Relaxed structures: P63/mmc LiNbO2(0001) on P21/m ZrS3(001)

10 cells of LiNbO2(0001) on 4 of ZrS3(001), with [01-10] along [100]; the film is strained by +2.5% and +0.5% in the plane and −0.4% along its normal. The learned potential PET-MAD placed the film on the substrate, for up to three pairs of terminations. DFT then relaxed up to 6 Å on each side of the interface, with the rest of the substrate held and the rest of the film rigid, and the same atoms of each slab alone.

The interface (40 Li, 40 Nb, 80 O, 72 S and 24 Zr atoms), relaxed in r2SCAN+rVV10:
256
Lattice="0 5.1429 0 -14.5468 0 0 0 0 60.48" pbc="T T F"
S -13.644 1.978 7.318
S -10.007 1.978 7.318
S -6.37 1.978 7.318
S -2.734 1.978 7.318
S -13.637 5.057 7.312
S -10 5.057 7.312
S -6.364 5.057 7.312
S -2.727 5.057 7.312
Zr -11.821 0.947 8.887
Zr -8.184 0.947 8.887
Zr -4.548 0.947 8.887
Zr -0.911 0.947 8.887
S -11.819 3.519 9.8
S -8.183 3.519 9.8
S -4.546 3.519 9.8
S -0.909 3.519 9.8
S -13.639 0.942 10.751
S -10.002 0.942 10.751
S -6.365 0.942 10.751
S -2.728 0.942 10.751
Zr -13.638 3.515 11.663
Zr -10.001 3.515 11.663
Zr -6.364 3.515 11.663
Zr -2.728 3.515 11.663
S -11.819 2.474 13.223
S -8.183 2.474 13.223
S -4.546 2.474 13.223
S -0.909 2.474 13.223
S -11.819 4.537 13.242
S -8.183 4.537 13.242
S -4.546 4.537 13.242
S -0.909 4.537 13.242
S -13.638 1.086 16.262
S -10.001 1.086 16.262
S -6.364 1.086 16.262
S -2.728 1.086 16.262
S -13.638 3.149 16.282
S -10.001 3.149 16.282
S -6.364 3.149 16.282
S -2.728 3.149 16.282
Zr -11.819 2.108 17.842
Zr -8.183 2.108 17.842
Zr -4.546 2.108 17.842
Zr -0.909 2.108 17.842
S -11.819 4.681 18.739
S -8.183 4.681 18.739
S -4.546 4.681 18.739
S -0.909 4.681 18.739
S -13.638 2.108 19.712
S -10.001 2.108 19.712
S -6.364 2.108 19.712
S -2.728 2.108 19.712
Zr -13.638 4.681 20.609
Zr -10.001 4.681 20.609
Zr -6.364 4.681 20.609
Zr -2.728 4.681 20.609
S -11.819 0.56 22.189
S -8.183 0.56 22.189
S -4.546 0.56 22.189
S -0.909 0.56 22.189
S -11.819 3.64 22.169
S -8.183 3.64 22.169
S -4.546 3.64 22.169
S -0.909 3.64 22.169
S -13.638 2.251 25.209
S -10.001 2.251 25.209
S -6.364 2.251 25.209
S -2.728 2.251 25.209
S -13.638 4.315 25.229
S -10.001 4.315 25.229
S -6.364 4.315 25.229
S -2.728 4.315 25.229
Zr -11.819 3.274 26.788
Zr -8.183 3.274 26.788
Zr -4.546 3.274 26.788
Zr -0.909 3.274 26.788
S -11.846 0.706 27.712
S -8.181 0.707 27.685
S -4.525 0.703 27.714
S -0.914 0.701 27.686
S -13.629 3.273 28.641
S -2.744 3.273 28.64
S -9.999 3.276 28.662
S -6.365 3.275 28.665
Zr -10.029 0.708 29.506
Zr -6.337 0.707 29.509
Zr -13.742 0.707 29.624
Zr -2.635 0.709 29.625
S -0.916 1.961 31.037
S -0.926 4.518 31.027
S -8.193 1.73 31.122
S -11.829 4.802 31.118
S -8.175 4.807 31.089
S -11.806 1.727 31.156
S -4.573 1.732 31.157
S -4.539 4.806 31.162
Li -14.325 3.71 33.118
Li -2.586 3.778 33.078
Li -11.394 3.642 33.231
Li -8.48 3.646 33.234
Li -5.555 3.682 33.195
O -12.848 2.867 34.25
O -7.022 2.864 34.248
O -4.11 2.875 34.246
O -14.29 0.195 34.317
O -11.383 0.189 34.328
O -8.484 0.189 34.327
O -5.579 0.194 34.313
O -2.662 0.2 34.305
O -9.934 2.859 34.252
O -1.205 2.878 34.251
Nb -14.3 1.946 35.511
Nb -11.39 1.938 35.525
Nb -8.479 1.938 35.526
Nb -5.568 1.944 35.515
Nb -2.66 1.951 35.503
Nb -12.846 4.534 35.577
Nb -9.934 4.532 35.587
Nb -7.024 4.534 35.58
Nb -4.113 4.537 35.566
Nb -1.206 4.539 35.567
O -12.848 2.796 36.845
O -7.021 2.796 36.846
O -4.112 2.8 36.837
O -1.208 2.801 36.837
O -11.392 0.249 36.877
O -8.477 0.249 36.878
O -14.302 0.256 36.865
O -5.565 0.253 36.866
O -2.661 0.259 36.857
O -9.935 2.793 36.851
Li -12.85 1.095 38.115
Li -9.936 1.096 38.121
Li -7.022 1.097 38.117
Li -4.112 1.096 38.109
Li -1.209 1.097 38.108
Li -14.303 3.641 38.119
Li -11.393 3.642 38.125
Li -8.478 3.643 38.127
Li -5.566 3.643 38.12
Li -2.661 3.641 38.115
O -14.299 1.919 39.399
O -11.39 1.919 39.399
O -8.481 1.919 39.399
O -5.571 1.919 39.399
O -2.662 1.919 39.399
O -12.845 4.491 39.399
O -9.935 4.491 39.399
O -7.026 4.491 39.399
O -4.117 4.491 39.399
O -1.207 4.491 39.399
Nb -14.3 0.209 40.714
Nb -11.39 0.209 40.714
Nb -8.481 0.209 40.714
Nb -5.571 0.209 40.714
Nb -2.662 0.209 40.714
Nb -12.845 2.78 40.714
Nb -9.935 2.78 40.714
Nb -7.026 2.78 40.714
Nb -4.117 2.78 40.714
Nb -1.207 2.78 40.714
O -14.299 1.92 42.03
O -11.39 1.92 42.03
O -8.48 1.92 42.03
O -5.571 1.92 42.03
O -2.662 1.92 42.03
O -12.844 4.491 42.03
O -9.935 4.491 42.03
O -7.026 4.491 42.03
O -4.116 4.491 42.03
O -1.207 4.491 42.03
Li -12.845 1.069 43.297
Li -9.935 1.069 43.297
Li -7.026 1.069 43.297
Li -4.117 1.069 43.297
Li -1.207 1.069 43.297
Li -14.299 3.64 43.297
Li -11.39 3.64 43.297
Li -8.481 3.64 43.297
Li -5.571 3.64 43.297
Li -2.662 3.64 43.297
O -14.299 0.218 44.563
O -11.39 0.218 44.563
O -8.481 0.218 44.563
O -5.571 0.218 44.563
O -2.662 0.218 44.563
O -12.845 2.789 44.563
O -9.935 2.789 44.563
O -7.026 2.789 44.563
O -4.117 2.789 44.563
O -1.207 2.789 44.563
Nb -14.299 1.929 45.878
Nb -11.39 1.929 45.878
Nb -8.48 1.929 45.878
Nb -5.571 1.929 45.878
Nb -2.662 1.929 45.878
Nb -12.844 4.5 45.878
Nb -9.935 4.5 45.878
Nb -7.026 4.5 45.878
Nb -4.116 4.5 45.878
Nb -1.207 4.5 45.878
O -14.299 0.217 47.193
O -11.39 0.217 47.193
O -8.481 0.217 47.193
O -5.571 0.217 47.193
O -2.662 0.217 47.193
O -12.845 2.789 47.193
O -9.935 2.789 47.193
O -7.026 2.789 47.193
O -4.117 2.789 47.193
O -1.207 2.789 47.193
Li -12.837 1.073 48.452
Li -9.928 1.073 48.452
Li -7.018 1.073 48.452
Li -4.109 1.073 48.452
Li -1.2 1.073 48.452
Li -14.295 3.621 48.462
Li -11.386 3.621 48.462
Li -8.476 3.621 48.462
Li -5.567 3.621 48.462
Li -2.658 3.621 48.462
O -14.296 1.928 49.728
O -11.387 1.928 49.728
O -8.478 1.928 49.728
O -5.568 1.928 49.728
O -2.659 1.928 49.728
O -12.842 4.46 49.688
O -9.932 4.46 49.688
O -7.023 4.46 49.688
O -4.113 4.46 49.688
O -1.204 4.46 49.688
Nb -14.296 0.183 50.987
Nb -11.387 0.183 50.987
Nb -8.477 0.183 50.987
Nb -5.568 0.183 50.987
Nb -2.659 0.183 50.987
Nb -12.843 2.784 51.06
Nb -9.933 2.784 51.06
Nb -7.024 2.784 51.06
Nb -4.114 2.784 51.06
Nb -1.205 2.784 51.06
O -12.841 4.511 52.293
O -9.932 4.511 52.293
O -7.023 4.511 52.293
O -4.113 4.511 52.293
O -1.204 4.511 52.293
O -14.296 1.868 52.374
O -11.387 1.868 52.374
O -8.478 1.868 52.374
O -5.568 1.868 52.374
O -2.659 1.868 52.374
Li -12.84 0.995 53.191
Li -9.931 0.995 53.191
Li -7.021 0.995 53.191
Li -4.112 0.995 53.191
Li -1.203 0.995 53.191

The strained slab of P63/mmc LiNbO2(0001) alone (40 Li, 40 Nb and 80 O atoms), relaxed in r2SCAN+rVV10:
160
Lattice="0 5.1429 0 -14.5468 0 0 0 0 33.6" pbc="T T F"
Li -14.308 3.718 6.848
Li -11.399 3.718 6.848
Li -8.489 3.718 6.848
Li -5.58 3.718 6.848
Li -2.671 3.718 6.848
O -12.853 2.872 7.703
O -9.944 2.872 7.703
O -7.035 2.872 7.703
O -4.125 2.872 7.703
O -1.216 2.872 7.703
O -14.308 0.207 7.78
O -11.399 0.208 7.78
O -8.489 0.208 7.78
O -5.58 0.208 7.78
O -2.671 0.207 7.78
Nb -14.308 1.95 9.017
Nb -11.399 1.95 9.017
Nb -8.489 1.95 9.017
Nb -5.58 1.95 9.017
Nb -2.671 1.95 9.017
Nb -12.853 4.545 9.08
Nb -9.944 4.545 9.08
Nb -7.035 4.545 9.08
Nb -4.125 4.545 9.08
Nb -1.216 4.545 9.08
O -12.853 2.804 10.347
O -9.944 2.804 10.347
O -7.034 2.804 10.347
O -4.125 2.804 10.347
O -1.216 2.804 10.347
O -14.308 0.265 10.377
O -11.399 0.265 10.377
O -8.489 0.265 10.377
O -5.58 0.265 10.377
O -2.671 0.265 10.377
Li -12.852 1.104 11.624
Li -9.943 1.104 11.624
Li -7.034 1.103 11.624
Li -4.125 1.104 11.624
Li -1.215 1.104 11.624
Li -14.307 3.649 11.631
Li -11.398 3.65 11.631
Li -8.489 3.649 11.631
Li -5.579 3.649 11.631
Li -2.67 3.649 11.631
O -14.307 1.932 12.903
O -11.398 1.932 12.903
O -8.489 1.932 12.903
O -5.579 1.932 12.903
O -2.67 1.932 12.903
O -12.853 4.503 12.903
O -9.943 4.503 12.903
O -7.034 4.503 12.903
O -4.125 4.503 12.903
O -1.215 4.503 12.903
Nb -14.308 0.221 14.219
Nb -11.398 0.221 14.219
Nb -8.489 0.221 14.219
Nb -5.58 0.221 14.219
Nb -2.67 0.221 14.219
Nb -12.853 2.792 14.219
Nb -9.944 2.792 14.219
Nb -7.034 2.792 14.219
Nb -4.125 2.792 14.219
Nb -1.216 2.792 14.219
O -14.307 1.932 15.534
O -11.398 1.932 15.534
O -8.488 1.932 15.534
O -5.579 1.932 15.534
O -2.67 1.932 15.534
O -12.853 4.504 15.534
O -9.943 4.504 15.534
O -7.034 4.504 15.534
O -4.125 4.504 15.534
O -1.215 4.504 15.534
Li -12.853 1.081 16.801
Li -9.943 1.081 16.801
Li -7.034 1.081 16.801
Li -4.125 1.081 16.801
Li -1.215 1.081 16.801
Li -14.307 3.653 16.801
Li -11.398 3.653 16.801
Li -8.489 3.653 16.801
Li -5.579 3.653 16.801
Li -2.67 3.653 16.801
O -14.308 0.23 18.067
O -11.398 0.23 18.067
O -8.489 0.23 18.067
O -5.58 0.23 18.067
O -2.67 0.23 18.067
O -12.853 2.802 18.067
O -9.943 2.802 18.067
O -7.034 2.802 18.067
O -4.125 2.802 18.067
O -1.215 2.802 18.067
Nb -14.307 1.941 19.383
Nb -11.398 1.941 19.383
Nb -8.489 1.941 19.383
Nb -5.579 1.941 19.383
Nb -2.67 1.941 19.383
Nb -12.853 4.513 19.383
Nb -9.943 4.513 19.383
Nb -7.034 4.513 19.383
Nb -4.125 4.513 19.383
Nb -1.215 4.513 19.383
O -14.307 0.23 20.698
O -11.398 0.23 20.698
O -8.489 0.23 20.698
O -5.579 0.23 20.698
O -2.67 0.23 20.698
O -12.853 2.801 20.698
O -9.943 2.801 20.698
O -7.034 2.801 20.698
O -4.125 2.801 20.698
O -1.215 2.801 20.698
Li -12.845 1.085 21.956
Li -9.936 1.085 21.956
Li -7.027 1.085 21.956
Li -4.117 1.085 21.956
Li -1.208 1.085 21.956
Li -14.303 3.633 21.966
Li -11.394 3.633 21.966
Li -8.485 3.633 21.966
Li -5.575 3.633 21.966
Li -2.666 3.633 21.966
O -14.305 1.94 23.233
O -11.395 1.94 23.233
O -8.486 1.94 23.233
O -5.577 1.94 23.233
O -2.667 1.94 23.233
O -12.85 4.473 23.192
O -9.94 4.473 23.192
O -7.031 4.473 23.192
O -4.122 4.473 23.192
O -1.212 4.473 23.192
Nb -14.304 0.195 24.492
Nb -11.395 0.195 24.492
Nb -8.486 0.195 24.492
Nb -5.576 0.195 24.492
Nb -2.667 0.195 24.492
Nb -12.851 2.796 24.565
Nb -9.941 2.796 24.565
Nb -7.032 2.796 24.565
Nb -4.123 2.796 24.565
Nb -1.213 2.796 24.565
O -12.85 4.523 25.797
O -9.94 4.523 25.797
O -7.031 4.523 25.797
O -4.122 4.523 25.797
O -1.212 4.523 25.797
O -14.305 1.881 25.879
O -11.395 1.881 25.879
O -8.486 1.881 25.879
O -5.577 1.881 25.879
O -2.667 1.881 25.879
Li -12.848 1.008 26.695
Li -9.939 1.008 26.695
Li -7.03 1.008 26.695
Li -4.12 1.008 26.695
Li -1.211 1.008 26.695
